Relaxed structures from a DFT study of interstitial H near the interface of amorphous Al2O3 on amorphous InGa3Zn2O8

They can include metastable forms and reference structures, such as a clean host or a free molecule. Learned potentials proposed many of the starting structures, and made any amorphous part.

A periodic cell (Al52Ga30HIn10O158Zn20, net moment 1 μB), relaxed in r2SCAN:
271
Lattice="11 0 0 0 11 0 0 0 25.3497" pbc="T T T"
Ga 8.36 3.898 0.224
O 7.859 9.372 0.229
O 0.28 9.9 0.277
In 2.509 3.899 0.424
Zn 7.55 0.326 0.708
Zn 3.6 0.681 0.677
O 5.617 7.189 0.754
Ga 9.58 9.088 0.926
Ga 5.538 5.23 0.959
Ga 3.421 7.333 1.007
O 5.777 3.188 1.204
O 3.678 5.463 1.159
O 8.935 5.457 1.163
In 10.968 6.184 1.246
O 1.502 7.721 1.199
O 8.974 2.818 1.61
O 2.98 2.293 1.676
Zn 10.921 2.867 1.687
O 3.285 10.108 1.727
O 0.354 0.984 1.755
Zn 1.435 9.706 1.896
O 8.977 10.552 2.135
O 6.266 0.352 2.181
O 0.769 4.464 2.329
O 9.857 7.795 2.329
Ga 6.031 2.096 2.618
O 6 5.499 2.801
Zn 8.293 6.406 2.768
O 3.915 7.819 2.778
O 7.25 7.995 3.12
Ga 10.283 0.379 3.152
Zn 8.683 3.686 3.266
Ga 5.609 7.282 3.311
Ga 3.841 9.865 3.448
Ga 2.812 2.014 3.456
In 7.279 10.012 3.469
O 0.372 9.832 3.598
O 4.639 2.541 3.866
O 7.274 2.458 3.938
Zn 4.761 4.576 3.904
O 0.945 6.721 3.881
Ga 10.704 8.073 3.96
O 2.855 0.347 4.13
Ga 1.256 4.815 4.078
O 10.009 1.856 4.277
O 8.72 5.243 4.306
Zn 2.791 7.138 4.33
O 5.409 9.777 4.396
O 1.745 2.949 4.582
O 3.098 5.209 4.679
O 8.651 10.685 4.926
O 2.942 8.918 5.039
O 5.14 7.224 5.149
Zn 1.592 10.35 5.127
Ga 8.31 1.53 5.203
Ga 5.482 2.457 5.564
O 5.9 4.266 5.621
O 10.036 8.008 5.641
O 0.519 4.703 5.829
Zn 10.713 2.904 5.853
Ga 4.614 8.857 5.969
O 6.652 1.156 6.114
In 7.813 4.991 6.21
Zn 4.805 5.864 6.404
O 8.76 2.871 6.492
In 2.441 3.872 6.531
Zn 10.749 6.334 6.594
O 4.045 2.442 6.742
In 9.125 9.582 6.69
O 0.557 10.304 6.697
O 4.534 10.453 6.991
O 7.091 9.172 7.206
O 0.96 2.464 7.44
Ga 6.311 10.819 7.38
O 9.191 5.745 7.49
O 1.341 7.061 7.469
O 6.317 6.019 7.644
O 3.646 5.1 7.747
Zn 1.515 0.597 7.759
O 4.218 8.053 7.783
Ga 0.86 8.752 7.774
O 8.858 0.263 8.068
Ga 4.445 1.927 8.456
In 8.04 2.223 8.47
O 10.12 8.872 8.484
O 6.127 1.171 8.699
Zn 2.893 6.718 8.702
Ga 3.864 9.792 8.673
In 6.188 7.829 8.771
O 3.149 0.744 8.896
Ga 5.449 4.84 8.935
O 2.033 9.538 8.906
O 7.126 4.002 9.077
Ga 0.373 2.75 9.21
Zn 8.777 5.135 9.255
O 9.65 3.227 9.525
O 5.492 9.705 9.626
O 0.256 0.883 9.702
O 4.507 3.304 9.667
O 1.62 3.982 9.8
Ga 9.604 10.928 9.768
Ga 9.517 7.917 9.928
O 4.865 6.31 9.96
O 7.792 7.33 9.976
Zn 1.907 0.05 10.365
O 10.07 6.236 10.373
Zn 6.32 0.228 10.557
O 8.221 0.995 10.551
O 2.104 6.967 10.605
Ga 3.082 3.379 10.815
O 9.821 9.485 10.993
In 0.77 5.428 11.168
O 3.01 9.838 11.328
O 2.43 1.779 11.492
In 9.148 2.583 11.655
Zn 7.879 6.316 11.732
Ga 4.469 6.378 11.767
Ga 2.218 8.317 11.892
O 5.356 1.012 12.048
O 0.009 3.531 11.996
O 3.515 4.718 12.031
O 8.247 4.466 12.136
O 6.114 6.903 12.405
Zn 3.686 0.208 12.528
O 10.299 1.082 12.82
Ga 1.071 1.583 12.795
Ga 9.876 9.122 12.849
O 3.522 7.494 12.959
O 8.535 7.841 12.96
O 0.659 8.35 13.002
H 3.741 2.422 13.268
O 0.633 5.663 13.285
Ga 6.184 1.896 13.4
O 1.974 0.096 13.494
Ga 6.772 8.241 13.536
O 8.038 2.122 13.613
O 6.019 3.715 13.65
Al 0.091 4.068 13.722
Zn 4.088 4.063 13.753
Al 7.851 4.102 13.822
O 6.601 10.034 13.769
O 1.319 2.853 14.072
Al 0.724 7.077 14.28
O 9.733 10.034 14.439
Ga 9.46 0.951 14.585
O 9.562 4.03 14.594
O 7.53 5.619 14.778
Al 3.774 7.503 14.795
O 4.225 5.682 14.959
O 5.551 1.375 15.116
O 5.78 7.61 15.073
O 3.394 9.311 15.07
Al 2.033 10.489 15.126
O 2.125 6.806 15.257
O 10.363 7.296 15.343
Al 6.511 10.85 15.301
O 3.309 3.438 15.556
Al 5.899 5.78 15.59
Al 8.798 6.507 15.732
Al 1.494 2.52 15.848
O 8.099 0.377 15.911
O 10.574 1.909 15.889
Al 2.574 5.144 15.877
O 2.337 0.963 16.037
Al 9.981 9.012 15.957
O 0.718 9.669 16.031
O 0.875 4.296 16.072
O 8.29 8.229 16.074
Al 4.831 2.698 16.174
Al 9.887 3.582 16.39
O 5.865 4.128 16.463
O 5.777 9.812 16.497
Al 6.616 8.215 16.725
Al 4.109 9.374 16.709
O 8.167 2.88 16.946
O 9.052 5.192 16.926
O 4.121 7.661 16.999
O 6.742 6.375 17.157
Al 7.383 4.428 17.354
Al 8.059 1.221 17.475
O 2.709 5.329 17.618
O 2.971 10.206 17.645
O 4.401 1.948 17.668
O 1.637 2.546 17.798
Al 1.216 9.635 17.763
Al 2.774 1.032 17.922
O 10.27 9.127 18.087
O 10.399 3.472 18.213
Al 2.963 7 18.152
O 1.492 7.971 18.224
O 6.629 0.623 18.325
Al 1.269 4.357 18.252
O 6.929 8.547 18.449
O 9.453 0.823 18.49
O 0.988 0.211 18.591
Al 0.018 1.813 18.554
O 0.208 5.748 18.568
Al 7.337 6.845 18.921
Al 10.845 7.447 18.944
Al 9.559 5.069 18.951
O 7.598 4.792 19.076
O 9.083 6.881 19.077
Al 5.232 1.564 19.216
Al 9.548 10.25 19.343
Al 6.473 10.073 19.372
O 3.495 0.942 19.675
O 4.827 9.361 19.667
O 3.551 6.825 19.786
O 1.957 4.261 20.036
O 6.056 2.924 20.129
O 6.051 6.453 20.084
O 8.051 10.067 20.225
O 0.558 1.895 20.267
Al 1.078 0.149 20.483
Al 6.234 4.713 20.519
O 5.819 0.475 20.625
O 2.2 9.744 20.593
O 9.87 4.715 20.675
O 0.28 7.506 20.667
Al 5 7.838 20.651
Al 3.875 10.478 20.683
Al 3.019 5.496 20.796
O 10.531 10.321 20.774
Al 1.396 3.055 21.225
O 4.452 4.613 21.38
Al 6.659 1.834 21.483
Al 0.132 5.838 21.53
Al 1.823 8.15 21.532
O 6.341 8.571 21.644
O 1.891 6.251 21.921
O 3.682 8.205 21.899
Al 7.697 9.569 21.895
O 8.338 2.35 21.977
O 7.27 4.889 22.03
Al 8.958 4.222 22.145
O 2.768 2.457 22.243
O 1.102 0.39 22.283
O 0.501 3.989 22.393
O 4.009 10.94 22.488
Al 10.716 10.173 22.594
Al 4.208 3.406 22.659
O 9.186 9.059 22.726
O 5.705 2.474 22.844
O 9.869 6.043 22.768
O 7.194 0.097 22.861
Al 2.571 0.834 23.044
O 0.903 8.82 23.039
Al 6.652 5.77 23.448
Al 8.526 1.357 23.463
O 5.075 6.386 23.462
Al 4.288 7.91 23.497
Al 5.464 10.801 23.534
Al 9.322 7.476 23.555
O 10.03 0.48 23.88
O 9.322 3.781 23.943
Al 0.088 3.979 24.068
O 7.654 7.11 24.056
O 5.45 9.145 24.168
O 4.096 3.493 24.422
O 2.955 8.015 24.648
O 2.158 0.569 24.702
Al 5.756 2.607 24.764
O 6.69 4.577 24.828
Al 1.126 8.387 24.785
O 5.176 0.873 24.905
O 7.585 1.923 24.868
O 0.967 5.177 25.002
O 10.335 7.705 24.998
O 0.556 2.607 25.085
Al 6.648 8.194 25.08
Al 0.445 0.758 25.228

A periodic cell (Al52Ga30HIn10O158Zn20, charge +1), relaxed in r2SCAN:
271
Lattice="11 0 0 0 11 0 0 0 25.3497" pbc="T T T"
Ga 8.355 3.915 0.229
O 7.859 9.386 0.229
O 0.272 9.912 0.286
In 2.505 3.913 0.434
Zn 7.546 0.332 0.719
Zn 3.583 0.695 0.677
O 5.607 7.206 0.741
Ga 9.577 9.098 0.933
Ga 5.535 5.24 0.956
Ga 3.43 7.352 0.996
O 5.779 3.195 1.208
O 3.678 5.48 1.157
O 8.939 5.473 1.163
In 10.974 6.198 1.248
O 1.508 7.734 1.194
O 8.966 2.832 1.614
O 2.978 2.305 1.683
Zn 10.915 2.88 1.691
O 3.285 10.123 1.732
O 0.355 0.999 1.755
Zn 1.438 9.708 1.9
O 6.271 0.358 2.201
O 8.978 10.558 2.154
O 0.773 4.473 2.336
O 9.867 7.807 2.337
Ga 6.036 2.105 2.623
O 6.008 5.512 2.794
Zn 8.303 6.426 2.769
O 3.925 7.838 2.773
O 7.253 8.014 3.115
Ga 10.296 0.389 3.151
Zn 8.675 3.71 3.263
Ga 5.617 7.293 3.303
Ga 3.854 9.885 3.449
Ga 2.818 2.024 3.465
In 7.293 10.025 3.497
O 0.382 9.847 3.611
O 4.646 2.559 3.873
Zn 4.773 4.591 3.901
O 0.947 6.728 3.887
O 7.277 2.471 3.952
Ga 10.711 8.086 3.971
O 2.867 0.359 4.144
Ga 1.258 4.825 4.086
O 10.028 1.861 4.282
O 8.732 5.261 4.308
Zn 2.798 7.144 4.308
O 5.414 9.804 4.422
O 1.75 2.956 4.597
O 3.109 5.218 4.68
O 2.945 8.92 5.033
O 8.658 10.697 4.97
O 5.154 7.238 5.143
Zn 1.602 10.351 5.135
Ga 8.334 1.549 5.203
Ga 5.503 2.481 5.561
O 5.921 4.286 5.631
O 10.078 8.043 5.666
Zn 10.742 2.911 5.86
O 0.542 4.717 5.851
Ga 4.6 8.861 5.961
O 6.675 1.191 6.137
In 7.849 5.003 6.218
Zn 4.833 5.88 6.399
O 8.791 2.881 6.5
In 2.466 3.884 6.524
Zn 10.792 6.367 6.613
O 4.059 2.432 6.746
In 9.193 9.624 6.739
O 0.667 10.305 6.771
O 4.527 10.458 7.009
O 7.157 9.231 7.268
Ga 6.304 10.836 7.35
O 0.989 2.459 7.471
O 9.229 5.762 7.499
O 1.395 7.062 7.51
O 6.355 6.052 7.638
O 3.689 5.089 7.748
Zn 1.608 0.626 7.775
O 4.255 8.056 7.776
Ga 0.93 8.754 7.845
O 9.032 0.314 8.134
Ga 4.474 1.926 8.454
In 8.08 2.213 8.471
O 10.176 8.832 8.489
O 6.154 1.161 8.71
Zn 2.942 6.7 8.72
Ga 3.905 9.767 8.693
In 6.226 7.859 8.763
Ga 5.506 4.862 8.909
O 3.183 0.746 8.955
O 7.173 4.008 9.044
O 2.098 9.477 9.043
Ga 0.408 2.718 9.239
Zn 8.834 5.116 9.246
O 9.691 3.213 9.549
O 4.577 3.318 9.656
O 5.496 9.698 9.679
O 1.625 3.988 9.822
O 0.368 0.901 9.895
O 4.86 6.311 9.944
Ga 9.524 7.93 9.928
Ga 9.664 10.99 9.87
O 7.794 7.379 10.006
O 10.051 6.246 10.412
Zn 2.045 10.979 10.463
Zn 6.275 0.277 10.572
O 8.215 1.013 10.598
Ga 3.144 3.528 10.746
O 2.144 6.902 10.671
O 9.847 9.491 11.01
In 0.727 5.403 11.215
O 3.137 9.768 11.456
O 2.646 1.883 11.563
In 9.179 2.611 11.681
Zn 7.869 6.325 11.714
Ga 4.436 6.411 11.748
H 3.514 1.496 11.87
Ga 2.199 8.281 11.916
O 5.179 0.99 12.085
O 0.036 3.522 12.055
O 8.216 4.474 12.123
O 3.549 4.739 12.056
O 6.09 6.878 12.398
O 10.307 1.052 12.823
Ga 1.11 1.469 12.828
Ga 9.868 9.139 12.859
O 3.546 7.525 13.01
O 8.465 7.915 12.971
O 0.629 8.335 13.002
Zn 4.198 10.36 12.984
O 0.642 5.65 13.31
Ga 6.125 1.905 13.354
O 2.019 0.011 13.46
Ga 6.707 8.197 13.538
O 7.986 2.091 13.573
O 5.974 3.707 13.632
O 6.173 9.995 13.732
Al 0.16 4.048 13.845
Al 7.821 4.102 13.804
Zn 4.093 4.155 13.777
O 1.384 2.767 14.028
Al 0.698 7.072 14.287
O 9.687 10.037 14.456
Ga 9.433 0.96 14.57
O 9.521 3.983 14.565
O 7.502 5.62 14.769
Al 3.761 7.503 14.863
O 4.207 5.712 15.027
O 3.452 9.379 15.028
O 5.467 1.382 15.077
O 5.779 7.614 15.101
Al 2.011 10.502 15.117
O 2.099 6.839 15.268
O 10.333 7.292 15.341
Al 6.405 10.869 15.289
O 3.3 3.45 15.51
Al 5.89 5.785 15.62
Al 8.771 6.505 15.73
Al 1.504 2.524 15.811
O 0.827 4.305 15.817
Al 2.526 5.148 15.848
O 8.009 0.382 15.85
O 10.551 1.902 15.871
O 2.32 0.966 16.032
Al 9.97 9.005 15.97
O 0.718 9.65 16.012
O 8.275 8.235 16.073
Al 4.798 2.712 16.164
Al 9.834 3.564 16.365
O 5.854 4.124 16.463
O 5.769 9.811 16.513
Al 6.628 8.225 16.746
Al 4.103 9.392 16.732
O 8.141 2.863 16.939
O 9.024 5.181 16.91
O 4.041 7.672 16.951
O 6.723 6.382 17.17
Al 8.014 1.198 17.448
Al 7.367 4.41 17.365
O 2.628 5.313 17.591
O 2.94 10.213 17.628
O 4.379 1.954 17.656
O 1.619 2.593 17.749
Al 1.193 9.641 17.754
Al 2.749 1.044 17.912
Al 2.911 6.987 18.133
O 10.249 9.139 18.062
O 10.392 3.484 18.178
O 1.459 7.976 18.222
O 6.599 0.616 18.321
O 9.432 0.82 18.44
Al 1.272 4.347 18.36
Al 10.99 1.818 18.517
O 6.917 8.544 18.469
O 0.973 0.235 18.558
O 0.199 5.742 18.58
Al 7.323 6.837 18.935
Al 10.825 7.447 18.948
Al 9.543 5.068 18.95
O 7.591 4.788 19.079
O 9.072 6.88 19.059
Al 5.21 1.567 19.212
Al 9.532 10.265 19.328
Al 6.449 10.067 19.401
O 4.783 9.364 19.621
O 3.463 0.951 19.662
O 3.536 6.804 19.752
O 6.042 2.916 20.131
O 1.967 4.254 20.069
O 6.032 6.444 20.087
O 0.55 1.92 20.228
O 8.045 10.107 20.218
Al 1.071 0.171 20.463
Al 6.215 4.705 20.535
O 5.779 0.467 20.618
Al 4.978 7.844 20.618
O 2.18 9.755 20.579
O 9.862 4.718 20.673
O 0.257 7.516 20.668
Al 3.86 10.485 20.672
Al 3.02 5.51 20.819
O 10.526 10.339 20.75
Al 1.38 3.04 21.249
O 4.445 4.614 21.391
Al 6.647 1.816 21.49
Al 0.116 5.846 21.538
Al 1.801 8.168 21.529
O 6.33 8.617 21.565
O 1.874 6.267 21.918
O 3.671 8.204 21.872
Al 7.691 9.59 21.885
O 8.328 2.358 21.971
O 7.261 4.893 22.032
Al 8.946 4.221 22.145
O 1.086 0.427 22.258
O 2.762 2.461 22.253
O 0.485 3.994 22.396
O 3.99 10.938 22.482
Al 10.705 10.197 22.581
Al 4.202 3.407 22.671
O 9.178 9.074 22.712
O 7.178 0.123 22.837
O 5.694 2.468 22.846
O 9.853 6.051 22.77
Al 2.558 0.835 23.042
O 0.895 8.849 23.033
Al 6.646 5.781 23.448
O 5.071 6.402 23.437
Al 8.523 1.379 23.466
Al 4.279 7.922 23.478
Al 5.45 10.818 23.528
Al 9.316 7.492 23.552
O 10.024 0.491 23.872
O 9.311 3.777 23.943
O 7.645 7.131 24.042
Al 0.079 3.984 24.076
O 5.457 9.152 24.132
O 4.094 3.5 24.432
O 2.952 8.036 24.635
O 2.144 0.566 24.697
Al 5.75 2.606 24.773
O 6.687 4.594 24.831
Al 1.121 8.408 24.782
O 5.164 0.874 24.909
O 7.575 1.925 24.872
O 0.961 5.184 25.003
O 10.333 7.719 24.994
O 0.551 2.613 25.088
Al 6.644 8.212 25.073
Al 0.437 0.767 25.233

A periodic cell (Al52Ga30HIn10O158Zn20, net moment 1 μB), relaxed in r2SCAN:
271
Lattice="11 0 0 0 11 0 0 0 25.3497" pbc="T T T"
Ga 8.358 3.909 0.224
O 7.86 9.381 0.21
O 0.277 9.905 0.277
In 2.509 3.905 0.438
Zn 7.562 0.339 0.719
Zn 3.596 0.667 0.686
O 5.591 7.193 0.697
Ga 9.578 9.096 0.918
Ga 5.535 5.239 0.967
Ga 3.442 7.349 1.005
O 8.944 5.472 1.133
O 5.781 3.2 1.204
O 3.677 5.471 1.155
In 10.98 6.194 1.245
O 1.514 7.729 1.191
O 8.975 2.824 1.599
O 2.978 2.281 1.667
Zn 10.921 2.861 1.694
O 3.284 10.074 1.709
O 0.344 0.978 1.775
Zn 1.424 9.711 1.906
O 8.971 10.563 2.116
O 6.257 0.365 2.178
O 0.783 4.461 2.306
O 9.852 7.802 2.312
Ga 6.026 2.11 2.624
Zn 8.283 6.402 2.738
O 5.998 5.519 2.804
O 3.929 7.803 2.793
O 7.248 7.997 3.092
Ga 10.254 0.382 3.179
Zn 8.713 3.663 3.279
Ga 5.618 7.289 3.379
Ga 3.842 9.841 3.434
Ga 2.808 2.012 3.452
In 7.273 10.017 3.453
O 0.358 9.832 3.6
O 7.267 2.483 3.939
O 4.627 2.553 3.858
Zn 4.752 4.592 3.91
O 0.921 6.718 3.858
Ga 10.684 8.073 3.953
O 2.867 0.334 4.107
Ga 1.241 4.808 4.064
O 9.975 1.899 4.276
O 8.731 5.254 4.282
Zn 2.764 7.135 4.322
O 5.411 9.726 4.375
O 1.732 2.947 4.569
O 3.077 5.219 4.669
O 8.672 10.708 4.879
O 2.947 8.903 5.044
Zn 1.602 10.345 5.11
Ga 8.278 1.543 5.22
O 5.182 7.197 5.208
Ga 5.457 2.455 5.562
O 5.878 4.269 5.622
O 10.019 8.008 5.641
O 0.482 4.705 5.806
Zn 10.685 2.906 5.862
Ga 4.626 8.847 5.974
O 6.612 1.121 6.064
In 7.811 4.994 6.166
O 8.702 2.897 6.527
In 2.419 3.892 6.519
Zn 4.8 5.837 6.467
Zn 10.718 6.327 6.575
O 4.012 2.445 6.728
In 9.087 9.59 6.653
O 0.546 10.327 6.67
O 4.532 10.446 6.986
O 7.056 9.153 7.16
O 0.943 2.473 7.426
Ga 6.316 10.826 7.392
O 9.156 5.759 7.503
O 1.267 7.065 7.502
Zn 1.55 0.614 7.697
O 6.325 5.915 7.724
Ga 0.838 8.779 7.739
O 3.582 5.112 7.769
O 4.21 8.029 7.787
O 8.775 0.277 8.019
Ga 4.415 1.939 8.441
In 8.016 2.266 8.534
O 10.105 8.971 8.51
O 6.116 1.217 8.684
Zn 2.833 6.712 8.712
In 6.173 7.823 8.742
Ga 3.855 9.783 8.656
O 3.132 0.744 8.884
O 2.027 9.525 8.876
Ga 5.462 4.832 9.054
Ga 0.369 2.721 9.192
Zn 8.793 5.12 9.249
O 7.13 4.023 9.472
O 9.66 3.226 9.564
O 5.494 9.725 9.587
O 0.226 0.868 9.703
O 4.472 3.302 9.671
Ga 9.606 10.855 9.673
O 1.578 3.942 9.88
Ga 9.531 7.948 9.927
O 4.858 6.333 10.004
O 7.772 7.489 9.988
Zn 1.885 0.021 10.329
Zn 6.321 0.223 10.531
O 8.234 0.94 10.535
O 9.943 6.249 10.499
O 2.027 6.928 10.613
Ga 3.064 3.343 10.851
O 9.858 9.483 11.02
In 0.691 5.394 11.203
O 2.992 9.784 11.281
O 2.457 1.718 11.517
H 7.355 4.213 11.472
In 9.266 2.392 11.678
Zn 7.933 6.515 11.711
Ga 4.483 6.372 11.803
Ga 2.195 8.279 11.881
O 5.348 1.001 12.034
O 10.886 3.582 12.11
O 8.08 4.46 12.085
O 3.58 4.669 12.057
Zn 3.722 0.111 12.474
O 6.138 6.894 12.453
Ga 1.146 1.442 12.83
O 10.366 0.954 12.865
Ga 9.91 9.155 12.869
O 3.523 7.489 12.971
O 8.55 7.874 13.036
O 0.663 8.342 13.027
O 0.695 5.644 13.314
Ga 6.212 1.796 13.401
O 2.059 10.987 13.521
O 8.072 2.093 13.582
O 6.02 3.624 13.641
Ga 6.773 8.257 13.583
Zn 4.136 4.105 13.773
O 6.587 10.053 13.806
Al 7.819 4.04 13.874
Al 0.171 4.058 13.861
O 1.381 2.76 14.022
Al 0.744 7.069 14.292
O 9.737 10.005 14.499
Ga 9.491 0.903 14.631
O 9.526 4.027 14.575
O 7.512 5.588 14.787
Al 3.784 7.506 14.809
O 4.237 5.701 15
O 5.549 1.358 15.129
O 5.803 7.614 15.115
O 3.457 9.287 15.131
Al 2.094 10.447 15.173
O 2.14 6.827 15.285
O 10.382 7.266 15.361
Al 6.501 10.839 15.353
O 3.33 3.43 15.511
Al 5.899 5.796 15.636
Al 8.81 6.485 15.716
Al 1.53 2.512 15.808
O 0.851 4.297 15.822
Al 2.564 5.14 15.847
O 8.093 0.387 15.928
O 10.584 1.916 15.885
O 2.349 0.955 16.046
Al 10.012 8.973 15.995
O 0.752 9.638 16.048
O 8.313 8.198 16.104
Al 4.834 2.695 16.174
Al 9.865 3.575 16.381
O 5.869 4.122 16.471
O 5.803 9.792 16.555
Al 6.653 8.203 16.768
Al 4.143 9.332 16.786
O 9.057 5.185 16.927
O 8.166 2.879 16.952
O 4.144 7.621 17.057
O 6.752 6.36 17.191
Al 7.385 4.431 17.37
Al 8.051 1.222 17.495
O 2.659 5.291 17.597
O 2.976 10.202 17.648
O 4.403 1.95 17.67
O 1.645 2.584 17.758
Al 1.234 9.625 17.781
Al 2.778 1.032 17.917
O 10.282 9.123 18.092
O 10.422 3.48 18.189
Al 2.95 6.959 18.161
O 1.498 7.957 18.242
O 6.629 0.618 18.343
Al 1.299 4.338 18.366
O 9.467 0.829 18.477
Al 0.027 1.814 18.525
O 6.957 8.53 18.492
O 1.001 0.226 18.57
O 0.227 5.734 18.588
Al 9.57 5.061 18.96
Al 7.353 6.826 18.957
Al 10.855 7.436 18.963
O 7.617 4.779 19.092
O 9.101 6.867 19.09
Al 5.23 1.556 19.222
Al 9.559 10.26 19.341
Al 6.473 10.053 19.413
O 4.803 9.352 19.626
O 3.485 0.944 19.673
O 3.55 6.787 19.789
O 6.065 2.902 20.137
O 1.982 4.249 20.083
O 6.05 6.431 20.096
O 0.574 1.912 20.238
O 8.07 10.115 20.229
Al 1.093 0.164 20.472
Al 6.233 4.691 20.539
O 5.793 0.452 20.629
Al 4.997 7.832 20.629
O 2.197 9.747 20.581
O 9.89 4.701 20.68
O 0.286 7.498 20.683
Al 3.879 10.472 20.679
Al 3.037 5.495 20.846
O 10.55 10.328 20.763
Al 1.397 3.032 21.259
O 4.462 4.589 21.391
Al 6.665 1.8 21.497
Al 1.823 8.161 21.539
Al 0.14 5.83 21.555
O 6.357 8.616 21.555
O 1.897 6.257 21.947
O 3.688 8.219 21.878
Al 7.711 9.591 21.891
O 8.345 2.35 21.966
O 7.278 4.881 22.034
Al 8.96 4.213 22.145
O 1.102 0.42 22.266
O 2.776 2.449 22.26
O 0.507 3.986 22.407
O 4.002 10.934 22.486
Al 10.722 10.191 22.591
Al 4.217 3.39 22.673
O 9.195 9.066 22.715
O 7.193 0.122 22.84
O 5.708 2.456 22.848
O 9.861 6.037 22.771
O 0.915 8.845 23.036
Al 2.571 0.825 23.054
Al 6.653 5.772 23.444
O 5.081 6.397 23.387
Al 8.542 1.388 23.471
Al 4.288 7.914 23.483
Al 5.463 10.817 23.529
Al 9.324 7.481 23.551
O 10.034 0.487 23.873
O 9.322 3.751 23.937
O 7.651 7.123 24.034
Al 0.087 3.967 24.082
O 5.467 9.148 24.123
O 4.101 3.496 24.43
O 2.961 8.021 24.635
O 2.151 0.552 24.705
Al 5.754 2.605 24.777
O 6.69 4.59 24.825
Al 1.135 8.399 24.785
O 5.166 0.872 24.905
O 7.577 1.926 24.868
O 0.966 5.174 24.997
O 10.345 7.712 24.983
O 0.558 2.596 25.092
Al 6.65 8.205 25.064
Al 0.445 0.755 25.246
